Relaxed structures from a DFT study of Ni on Si's site in SiC (P63mc)

They can include metastable forms and reference structures, such as a clean host or a free molecule. Learned potentials proposed many of the starting structures, and made any amorphous part.

A periodic cell (C200NiSi199, charge -2, net moment 2 μB), relaxed in r2SCAN:
400
Lattice="15.3894 0 0 -7.6947 13.3276 0 0 0 20.1543" pbc="T T T"
Si -0.001 0.001 0.003
Si 3.076 -0.001 0
Si 6.155 0.001 0.001
Si 9.234 0.001 0.001
Si 12.312 -0.001 0
Si -1.539 2.666 0.004
Si 1.538 2.666 0.004
Si 4.617 2.667 0
Si 7.694 2.667 0.001
Si 10.772 2.667 0
Si -3.078 5.331 0.003
Si -0.001 5.331 0.004
Si 3.077 5.331 0.003
Si 6.155 5.332 0.002
Si 9.233 5.332 0.002
Si -4.618 7.997 0.002
Si -1.541 7.997 0
Si 1.54 7.997 0
Si 4.616 7.997 0.002
Si 7.694 7.997 0.002
Si -6.157 10.662 0.002
Si -3.079 10.662 0.001
Si -0.001 10.662 0.001
Si 3.078 10.662 0.001
Si 6.155 10.662 0.002
C -0.001 0 1.887
C 6.155 0 1.887
C 9.233 0 1.887
C 1.539 2.665 1.885
C 4.619 2.667 1.882
C 7.694 2.666 1.888
C 10.769 2.667 1.882
C 13.849 2.665 1.885
C -3.079 5.332 1.887
C -0.001 5.333 1.885
C 3.078 5.332 1.887
C 6.155 5.332 1.889
C 9.233 5.332 1.889
C -4.618 7.997 1.889
C -1.542 7.999 1.882
C 1.541 7.999 1.882
C 4.616 7.997 1.889
C 7.694 7.997 1.889
C -6.156 10.662 1.889
C -3.079 10.662 1.888
C -0.001 10.663 1.887
C 3.078 10.662 1.888
C 6.155 10.662 1.889
C -4.617 13.325 1.882
C 4.616 13.325 1.882
Si -0.001 1.779 2.529
Si 3.08 1.776 2.52
Si 6.154 1.778 2.522
Si 9.234 1.778 2.522
Si 12.308 1.776 2.52
Si -1.538 4.442 2.529
Si 1.537 4.442 2.53
Si 4.614 4.442 2.523
Si 7.694 4.443 2.523
Si 10.774 4.442 2.523
Si -3.077 7.107 2.523
Si -0.001 7.112 2.52
Si 3.075 7.107 2.523
Si 6.155 7.108 2.523
Si 9.234 7.108 2.523
Si -4.617 9.774 2.523
Si -1.54 9.773 2.522
Si 1.539 9.773 2.522
Si 4.616 9.774 2.523
Si 7.694 9.775 2.523
Si -6.157 12.442 2.523
Si -3.08 12.44 2.522
Si -0.001 12.44 2.521
Si 3.079 12.44 2.522
Si 6.156 12.442 2.523
C -0.001 1.777 4.409
C 3.086 1.772 4.393
C 6.157 1.777 4.413
C 9.231 1.777 4.413
C 12.302 1.772 4.393
C -1.54 4.443 4.409
C 1.539 4.443 4.41
C 4.616 4.442 4.415
C 7.694 4.443 4.416
C 10.772 4.442 4.415
C -3.078 7.108 4.415
C -0.001 7.118 4.393
C 3.077 7.108 4.415
C 6.155 7.108 4.416
C 9.233 7.108 4.416
C -4.618 9.774 4.416
C -1.54 9.775 4.413
C 1.539 9.775 4.413
C 4.616 9.774 4.416
C 7.694 9.774 4.416
C -6.156 12.44 4.415
C -3.078 12.438 4.413
C -0.001 12.44 4.413
C 3.077 12.438 4.413
C 6.155 12.44 4.415
Si -0.001 0.012 5.045
Si 3.078 0.008 5.041
Si 6.154 0.001 5.038
Si 9.234 0.001 5.038
Si 12.311 0.008 5.041
Si 4.61 2.662 5.041
Si 7.694 2.664 5.04
Si 10.779 2.662 5.041
Si -3.068 5.325 5.045
Si 3.067 5.325 5.046
Si 6.152 5.329 5.041
Si 9.236 5.329 5.041
Si -4.613 7.995 5.041
Si -1.533 7.993 5.041
Si 1.532 7.993 5.041
Si 4.612 7.995 5.041
Si 7.694 7.997 5.04
Si -6.156 10.667 5.041
Si -3.077 10.663 5.04
Si -0.001 10.661 5.039
Si 3.076 10.663 5.04
Si 6.155 10.667 5.041
Si -1.536 2.668 5.065
Si 1.535 2.668 5.065
Si -0.001 5.328 5.065
C -0.001 0.002 6.929
C 6.156 0 6.927
C 9.232 0 6.927
C 1.618 2.62 6.88
C 13.77 2.62 6.88
C 4.631 2.667 6.928
C 7.694 2.667 6.928
C 10.757 2.667 6.928
C -3.078 5.331 6.929
C 3.076 5.331 6.929
C 6.156 5.333 6.929
C 9.233 5.333 6.929
C -0.001 5.423 6.88
C -1.548 8.009 6.928
C 1.547 8.009 6.928
C 4.617 7.997 6.929
C 7.694 7.997 6.928
C 10.771 7.997 6.929
C -3.079 10.662 6.928
C -0.001 10.664 6.927
C 3.078 10.662 6.928
C 6.156 10.662 6.929
C 9.232 10.662 6.929
C -4.611 13.315 6.928
C 4.61 13.315 6.928
Si 1.54 0.918 7.547
Si 13.849 0.918 7.547
Si 3.053 3.538 7.547
Si 12.336 3.539 7.547
Si -1.513 6.207 7.547
Si 1.512 6.206 7.547
Si 4.612 0.892 7.553
Si 7.694 0.889 7.555
Si 10.777 0.892 7.553
Ni -0.001 3.554 7.607
Si 6.154 3.552 7.556
Si 9.234 3.552 7.556
Si 4.606 6.214 7.556
Si 7.694 6.219 7.557
Si 10.782 6.214 7.556
Si -3.076 8.886 7.556
Si -0.001 8.88 7.553
Si 3.074 8.886 7.556
Si 6.154 8.886 7.557
Si 9.234 8.886 7.557
Si -4.616 11.553 7.556
Si -1.54 11.551 7.555
Si 1.539 11.551 7.555
Si 4.615 11.553 7.556
Si 7.694 11.563 7.556
C 1.539 0.892 9.455
C 4.616 0.889 9.453
C 7.694 0.889 9.453
C 10.772 0.889 9.453
C 13.849 0.892 9.455
C 3.075 3.552 9.455
C 6.155 3.554 9.455
C 9.233 3.554 9.455
C 12.314 3.552 9.455
C -1.536 6.219 9.455
C 1.535 6.219 9.455
C 4.615 6.219 9.455
C 7.694 6.22 9.454
C 10.774 6.219 9.455
C -3.078 8.886 9.455
C -0.001 8.886 9.453
C 3.077 8.886 9.455
C 6.155 8.886 9.454
C 9.233 8.886 9.454
C -4.617 11.551 9.455
C -1.539 11.551 9.453
C 1.538 11.551 9.453
C 4.616 11.551 9.455
C 7.694 11.553 9.455
C 0 3.555 9.616
Si 0 0.014 10.067
Si 3.069 0.008 10.071
Si 6.152 0.002 10.072
Si 9.236 0.002 10.072
Si 12.319 0.008 10.071
Si -1.517 2.679 10.084
Si 1.516 2.679 10.084
Si 4.606 2.669 10.071
Si 7.694 2.667 10.073
Si 10.782 2.669 10.071
Si -3.067 5.325 10.067
Si 0 5.305 10.084
Si 3.066 5.325 10.067
Si 6.152 5.331 10.072
Si 9.236 5.331 10.072
Si -4.615 7.995 10.072
Si -1.537 7.987 10.071
Si 1.536 7.987 10.071
Si 4.614 7.995 10.072
Si 7.694 7.997 10.073
Si -6.157 10.666 10.072
Si -3.08 10.662 10.073
Si -0.001 10.659 10.072
Si 3.079 10.662 10.073
Si 6.156 10.666 10.072
C -0.001 0.002 11.967
C 3.08 0 11.968
C 6.156 0 11.966
C 9.233 0 11.966
C 12.309 0 11.968
C 1.554 2.657 11.993
C 4.618 2.665 11.968
C 7.694 2.665 11.966
C 10.77 2.665 11.968
C 13.834 2.657 11.993
C -3.077 5.331 11.967
C -0.001 5.35 11.993
C 3.076 5.331 11.967
C 6.155 5.331 11.966
C 9.233 5.331 11.966
C -4.617 7.997 11.966
C -1.539 7.999 11.968
C 1.538 7.999 11.968
C 4.616 7.997 11.966
C 7.694 7.997 11.966
C -6.156 10.663 11.966
C -3.078 10.663 11.966
C -0.001 10.663 11.966
C 3.077 10.663 11.966
C 6.155 10.663 11.966
Si 0 1.783 12.597
Si 3.079 1.777 12.604
Si 6.154 1.779 12.593
Si 9.234 1.779 12.593
Si 12.31 1.777 12.604
Si -1.535 4.44 12.597
Si 1.534 4.44 12.597
Si 4.612 4.442 12.593
Si 7.694 4.443 12.593
Si 10.776 4.442 12.593
Si -3.075 7.106 12.593
Si 0 7.11 12.604
Si 3.074 7.106 12.593
Si 6.154 7.108 12.593
Si 9.234 7.108 12.593
Si -4.617 9.774 12.593
Si -1.54 9.773 12.593
Si 1.539 9.773 12.593
Si 4.616 9.774 12.593
Si 7.694 9.775 12.593
Si -6.157 12.443 12.593
Si -3.08 12.44 12.593
Si -0.001 12.44 12.593
Si 3.079 12.44 12.593
Si 6.156 12.443 12.593
C -0.001 1.776 14.499
C 3.083 1.774 14.503
C 6.156 1.777 14.493
C 9.232 1.777 14.493
C 12.305 1.774 14.503
C -1.54 4.444 14.499
C 1.539 4.444 14.499
C 4.616 4.442 14.493
C 7.694 4.443 14.492
C 10.772 4.442 14.493
C -3.078 7.109 14.493
C -0.001 7.116 14.503
C 3.077 7.109 14.493
C 6.155 7.108 14.492
C 9.233 7.108 14.492
C -4.617 9.774 14.492
C -1.54 9.775 14.493
C 1.539 9.775 14.493
C 4.616 9.774 14.492
C 7.694 9.774 14.492
C -6.156 12.44 14.493
C -3.077 12.439 14.493
C 0 12.44 14.492
C 3.076 12.439 14.493
C 6.155 12.44 14.493
Si -0.001 0.002 15.115
Si 3.079 0 15.117
Si 6.155 0 15.113
Si 9.233 0 15.113
Si 12.31 0 15.117
Si 1.54 2.665 15.115
Si 4.617 2.665 15.117
Si 7.694 2.665 15.113
Si 10.771 2.665 15.117
Si 13.849 2.665 15.115
Si -3.077 5.331 15.115
Si -0.001 5.333 15.115
Si 3.076 5.331 15.115
Si 6.154 5.331 15.113
Si 9.234 5.331 15.113
Si -4.616 7.997 15.113
Si -1.539 7.998 15.117
Si 1.538 7.998 15.117
Si 4.615 7.997 15.113
Si 7.694 7.997 15.113
Si -6.156 10.664 15.113
Si -3.078 10.663 15.113
Si -0.001 10.663 15.113
Si 3.077 10.663 15.113
Si 6.155 10.664 15.113
C -0.001 -0.001 17.006
C 6.155 0 17.004
C 9.233 0 17.004
C -1.54 2.666 17.007
C 1.539 2.666 17.007
C 4.618 2.667 17.007
C 7.694 2.666 17.004
C 10.77 2.667 17.007
C -3.079 5.332 17.006
C -0.001 5.332 17.007
C 3.078 5.332 17.006
C 6.156 5.332 17.004
C 9.233 5.332 17.004
C -4.618 7.997 17.004
C -1.541 7.998 17.007
C 1.54 7.998 17.007
C 4.617 7.997 17.004
C 7.694 7.997 17.004
C -6.157 10.662 17.004
C -3.079 10.662 17.004
C -0.001 10.663 17.004
C 3.078 10.662 17.004
C 6.156 10.662 17.004
C -4.617 13.326 17.007
C 4.616 13.326 17.007
Si 1.538 0.889 17.637
Si 4.616 0.889 17.636
Si 7.694 0.889 17.635
Si 10.772 0.889 17.636
Si 13.85 0.889 17.637
Si -0.001 3.554 17.637
Si 3.077 3.555 17.637
Si 6.156 3.555 17.636
Si 9.232 3.555 17.636
Si 12.311 3.555 17.637
Si -1.54 6.22 17.637
Si 1.538 6.22 17.637
Si 4.616 6.22 17.636
Si 7.694 6.22 17.635
Si 10.772 6.22 17.636
Si -3.079 8.886 17.636
Si -0.001 8.885 17.636
Si 3.078 8.886 17.636
Si 6.155 8.885 17.635
Si 9.233 8.885 17.635
Si -4.618 11.55 17.636
Si -1.54 11.551 17.635
Si 1.539 11.551 17.635
Si 4.617 11.55 17.636
Si 7.694 11.551 17.636
C 1.538 0.888 19.53
C 4.616 0.889 19.53
C 7.694 0.889 19.53
C 10.772 0.889 19.53
C 13.85 0.888 19.53
C -0.001 3.554 19.529
C 3.078 3.555 19.53
C 6.156 3.556 19.529
C 9.232 3.556 19.529
C 12.311 3.555 19.53
C -1.54 6.22 19.53
C 1.539 6.22 19.53
C 4.617 6.22 19.53
C 7.694 6.22 19.53
C 10.771 6.22 19.53
C -3.08 8.886 19.529
C -0.001 8.886 19.53
C 3.079 8.886 19.529
C 6.156 8.885 19.53
C 9.233 8.885 19.53
C -4.618 11.549 19.529
C 4.617 11.549 19.529
C -1.54 11.551 19.53
C 1.539 11.551 19.53
C 7.694 11.55 19.53
